Relaxed structures: Pm-3m LuMg(111) on Fm-3m Au(111)

4 cells of LuMg(111) on 13 of Au(111), with [01-1] along [3-41]; the film is strained by −0.1% and −0.1% in the plane and +0.2% along its normal. The learned potential PET-MAD placed the film on the substrate, for up to three pairs of terminations. DFT then relaxed up to 6 Å on each side of the interface, with the rest of the substrate held and the rest of the film rigid, and the same atoms of each slab alone.

The interface (65 Au, 24 Lu and 24 Mg atoms), relaxed in r2SCAN+rVV10:
113
Lattice="-2.9074 10.0714 0 -7.2684 -7.5535 0 0 0 38.4" pbc="T T F"
Au -7.267 -5.878 7.609
Au -5.813 -3.36 7.609
Au -7.267 -0.842 7.609
Au -4.359 -0.842 7.609
Au -1.452 -0.842 7.609
Au -8.721 1.676 7.609
Au -5.813 1.676 7.609
Au -2.906 1.676 7.609
Au -7.267 4.194 7.609
Au -4.359 4.194 7.609
Au -1.452 4.194 7.609
Au -5.813 6.711 7.609
Au -2.906 6.711 7.609
Au -5.814 -5.04 10.037
Au -7.268 -2.522 10.037
Au -4.361 -2.522 10.037
Au -8.722 -0.004 10.037
Au -5.814 -0.004 10.037
Au -2.907 -0.004 10.037
Au -7.268 2.514 10.037
Au -4.361 2.514 10.037
Au -1.454 2.514 10.037
Au -5.814 5.032 10.037
Au -2.907 5.032 10.037
Au -4.361 7.549 10.037
Au -2.907 10.067 10.037
Au -7.268 -4.196 12.409
Au -4.361 -4.196 12.409
Au -8.722 -1.679 12.409
Au -5.815 -1.679 12.409
Au -2.907 -1.679 12.409
Au -7.268 0.839 12.409
Au -4.361 0.839 12.409
Au -1.454 0.839 12.409
Au -8.722 3.357 12.409
Au -5.815 3.357 12.409
Au -2.907 3.357 12.409
Au -4.361 5.875 12.409
Au -2.907 8.393 12.409
Au -7.376 -0.747 14.661
Au -2.918 1.761 14.695
Au -4.468 4.163 14.661
Au -1.508 4.211 14.679
Au -5.747 -3.559 14.815
Au -4.504 -0.91 14.751
Au -1.489 -0.848 14.768
Au -5.89 6.76 14.816
Au -7.294 -5.907 14.91
Au -8.721 1.825 14.889
Au -5.87 1.772 14.877
Au -3.011 6.738 14.876
Au -7.232 4.194 15.837
Au -7.429 -2.517 16.839
Au -3.165 0.256 16.875
Au -4.731 5.436 16.989
Au -8.782 0.034 17.121
Au -6.024 -0.022 17.058
Au -2.705 3.469 17.105
Lu -0.325 -0.333 17.299
Au -6.533 -5.127 17.54
Au -2.772 -2.242 17.726
Au -5.328 2.682 17.731
Au -5.464 -2.35 18.739
Au -7.877 2.346 18.67
Lu -6.843 5.19 18.715
Au -1.85 1.509 18.926
Au -2.971 6.048 18.915
Lu -8.181 -3.416 19.348
Lu -4.536 0.349 19.338
Mg -7.961 -0.185 19.822
Mg -4.012 3.543 19.931
Mg -6.551 -6.101 20.155
Mg -2.359 -1.884 20.268
Lu -6.84 2.467 21.299
Lu -5.507 -2.572 21.432
Lu -2.045 1.247 21.603
Lu -3.197 6.129 21.583
Mg -9.875 1.629 22.324
Mg -6.2 5.406 22.299
Mg -8.358 -3.468 22.606
Mg -4.819 0.333 22.576
Lu -6.183 -5.555 23.439
Lu -7.698 -0.453 23.428
Lu -2.583 -1.758 23.473
Lu -4.09 3.306 23.46
Mg -5.499 -2.569 24.628
Mg -1.865 1.207 24.628
Mg -6.953 2.466 24.628
Mg -3.318 6.243 24.628
Lu -8.406 -3.409 25.701
Lu -4.772 0.368 25.701
Lu -9.86 1.627 25.701
Lu -6.226 5.404 25.701
Mg -6.224 -5.506 26.643
Mg -2.589 -1.73 26.643
Mg -7.677 -0.471 26.643
Mg -4.043 3.306 26.643
Lu -5.5 -2.57 27.831
Lu -1.866 1.207 27.831
Lu -6.953 2.466 27.831
Lu -3.319 6.242 27.831
Mg -8.402 -3.411 29.062
Mg -4.767 0.366 29.062
Mg -9.855 1.624 29.062
Mg -6.221 5.401 29.062
Lu -6.221 -5.511 29.712
Lu -2.587 -1.734 29.712
Lu -7.675 -0.475 29.712
Lu -4.041 3.302 29.712
Mg -5.496 -2.571 30.832
Mg -1.862 1.205 30.832
Mg -6.95 2.464 30.832
Mg -3.315 6.241 30.832

The strained slab of Pm-3m LuMg(111) alone (24 Lu and 24 Mg atoms), relaxed in r2SCAN+rVV10:
48
Lattice="-2.9074 10.0714 0 -7.2684 -7.5535 0 0 0 25.6" pbc="T T F"
Lu -4.898 0.303 7.093
Lu -1.222 4.087 7.093
Lu -6.388 5.369 7.095
Lu -2.713 9.163 7.092
Mg -6.346 -5.545 8.038
Mg -2.705 -1.764 8.019
Mg -7.809 -0.502 8.013
Mg -4.165 3.276 7.987
Lu -5.62 -2.6 9.038
Lu -1.988 1.183 9.032
Lu -7.066 2.438 9.034
Lu -3.44 6.206 9.03
Mg -4.89 0.342 10.212
Mg -1.258 4.122 10.213
Mg -6.345 5.38 10.214
Mg -2.712 9.153 10.21
Lu -6.341 -5.514 11.215
Lu -2.705 -1.737 11.219
Lu -7.794 -0.475 11.217
Lu -4.161 3.302 11.211
Mg -5.613 -2.572 12.325
Mg -1.979 1.205 12.325
Mg -7.067 2.464 12.325
Mg -3.432 6.241 12.325
Lu -4.886 0.366 13.398
Lu -1.252 4.142 13.398
Lu -6.34 5.401 13.398
Lu -2.706 9.178 13.398
Mg -6.338 -5.509 14.339
Mg -2.703 -1.732 14.339
Mg -7.791 -0.473 14.339
Mg -4.157 3.304 14.339
Lu -5.614 -2.572 15.528
Lu -1.98 1.204 15.528
Lu -7.067 2.463 15.528
Lu -3.433 6.24 15.528
Mg -4.881 0.363 16.758
Mg -1.247 4.14 16.758
Mg -6.335 5.399 16.758
Mg -2.701 9.176 16.758
Lu -6.335 -5.513 17.409
Lu -2.701 -1.736 17.409
Lu -7.789 -0.477 17.409
Lu -4.155 3.299 17.409
Mg -5.61 -2.574 18.529
Mg -1.976 1.203 18.529
Mg -7.064 2.462 18.529
Mg -3.429 6.239 18.529

The interface (65 Au, 24 Lu and 24 Mg atoms), relaxed in r2SCAN+rVV10:
113
Lattice="-2.9074 10.0714 0 -7.2684 -7.5535 0 0 0 36" pbc="T T F"
Au -7.267 -5.878 6.553
Au -5.813 -3.36 6.553
Au -7.267 -0.842 6.553
Au -4.359 -0.842 6.553
Au -1.452 -0.842 6.553
Au -8.721 1.676 6.553
Au -5.813 1.676 6.553
Au -2.906 1.676 6.553
Au -7.267 4.194 6.553
Au -4.359 4.194 6.553
Au -1.452 4.194 6.553
Au -5.813 6.711 6.553
Au -2.906 6.711 6.553
Au -5.814 -5.04 8.981
Au -7.268 -2.522 8.981
Au -4.361 -2.522 8.981
Au -8.722 -0.004 8.981
Au -5.814 -0.004 8.981
Au -2.907 -0.004 8.981
Au -7.268 2.514 8.981
Au -4.361 2.514 8.981
Au -1.454 2.514 8.981
Au -5.814 5.032 8.981
Au -2.907 5.032 8.981
Au -4.361 7.549 8.981
Au -2.907 10.067 8.981
Au -7.268 -4.196 11.352
Au -4.361 -4.196 11.352
Au -8.722 -1.679 11.352
Au -5.815 -1.679 11.352
Au -2.907 -1.679 11.352
Au -7.268 0.839 11.352
Au -4.361 0.839 11.352
Au -1.454 0.839 11.352
Au -8.722 3.357 11.352
Au -5.815 3.357 11.352
Au -2.907 3.357 11.352
Au -4.361 5.875 11.352
Au -2.907 8.393 11.352
Au -7.221 -5.815 13.661
Au -5.752 -3.377 13.658
Au -4.445 -0.865 13.686
Au -1.469 -0.861 13.665
Au -2.868 1.614 13.671
Au -7.175 4.123 13.698
Au -4.357 4.232 13.676
Au -1.524 4.183 13.682
Au -2.849 6.816 13.689
Au -5.786 6.711 13.787
Au -7.289 -0.825 13.885
Au -5.797 1.634 13.931
Au -8.679 1.709 13.898
Au -7.305 -3.053 15.955
Au -0.514 0.387 15.98
Au -3.769 2.796 15.991
Au -5.578 -5.337 16.061
Au -3.352 -0.031 16.088
Au -2.769 5.447 16.094
Au -4.505 -2.64 16.238
Au -5.63 4.989 16.248
Au -4.411 7.797 16.223
Au -6.194 -0.394 16.668
Au -8.92 0.56 16.673
Au -6.707 2.433 16.698
Au -1.392 2.578 17.598
Mg -8.235 -1.762 17.985
Mg -4.531 1.341 17.988
Mg -9.048 3.012 17.978
Mg -5.785 6.741 18.213
Lu -6.045 -3.966 18.503
Lu -1.866 -0.258 18.499
Lu -3.67 4.29 18.522
Lu -7.279 0.849 19.126
Mg -4.927 -1.229 19.801
Mg -6.62 3.92 19.791
Mg -2.984 7.433 19.789
Mg -1.435 2.536 20.174
Lu -7.934 -1.989 21.136
Lu -4.444 1.711 21.142
Lu -9.4 2.872 21.133
Lu -5.814 6.727 21.2
Mg -5.838 -4.196 21.963
Mg -2.179 -0.347 21.964
Mg -3.581 4.631 21.975
Mg -7.254 0.879 22.243
Lu -5.071 -1.212 23.187
Lu -1.437 2.565 23.187
Lu -6.525 3.824 23.187
Lu -2.891 7.601 23.187
Mg -7.979 -2.051 24.261
Mg -4.344 1.726 24.261
Mg -9.432 2.984 24.261
Mg -5.798 6.761 24.261
Lu -5.798 -4.151 25.281
Lu -2.164 -0.374 25.281
Lu -7.252 0.885 25.281
Lu -3.618 4.661 25.281
Mg -5.069 -1.211 26.369
Mg -1.435 2.566 26.369
Mg -6.523 3.824 26.369
Mg -2.889 7.601 26.369
Lu -7.978 -2.048 27.507
Lu -4.344 1.728 27.507
Lu -9.432 2.987 27.507
Lu -5.798 6.764 27.507
Mg -5.797 -4.148 28.447
Mg -2.163 -0.371 28.447
Mg -7.251 0.888 28.447
Mg -3.616 4.664 28.447
Lu -5.07 -1.211 29.473
Lu -1.436 2.566 29.473
Lu -6.524 3.825 29.473
Lu -2.89 7.601 29.473

The strained slab of Pm-3m LuMg(111) alone (24 Lu and 24 Mg atoms), relaxed in r2SCAN+rVV10:
48
Lattice="-2.9074 10.0714 0 -7.2684 -7.5535 0 0 0 25.6" pbc="T T F"
Mg -7.977 -2.087 7.028
Mg -4.343 1.689 7.028
Mg -9.431 2.948 7.028
Mg -5.796 6.725 7.028
Lu -5.798 -4.192 8.161
Lu -2.164 -0.415 8.161
Lu -7.252 0.844 8.161
Lu -3.617 4.621 8.161
Mg -5.07 -1.249 8.829
Mg -1.436 2.528 8.829
Mg -6.524 3.787 8.829
Mg -2.889 7.564 8.829
Lu -7.976 -2.083 10.055
Lu -4.342 1.694 10.055
Lu -9.43 2.953 10.055
Lu -5.796 6.73 10.055
Mg -5.795 -4.177 11.227
Mg -2.161 -0.4 11.227
Mg -7.249 0.859 11.227
Mg -3.615 4.635 11.227
Lu -5.068 -1.238 12.228
Lu -1.434 2.539 12.228
Lu -6.521 3.798 12.228
Lu -2.887 7.575 12.228
Mg -7.975 -2.077 13.301
Mg -4.341 1.7 13.301
Mg -9.429 2.958 13.301
Mg -5.795 6.735 13.301
Lu -5.795 -4.177 14.322
Lu -2.161 -0.4 14.322
Lu -7.249 0.859 14.322
Lu -3.615 4.635 14.322
Mg -5.066 -1.237 15.409
Mg -1.432 2.54 15.409
Mg -6.52 3.798 15.409
Mg -2.886 7.575 15.409
Lu -7.975 -2.074 16.548
Lu -4.341 1.702 16.548
Lu -9.428 2.961 16.548
Lu -5.794 6.738 16.548
Mg -5.794 -4.174 17.487
Mg -2.159 -0.397 17.487
Mg -7.247 0.862 17.487
Mg -3.613 4.638 17.487
Lu -5.067 -1.237 18.514
Lu -1.433 2.54 18.514
Lu -6.521 3.799 18.514
Lu -2.886 7.575 18.514
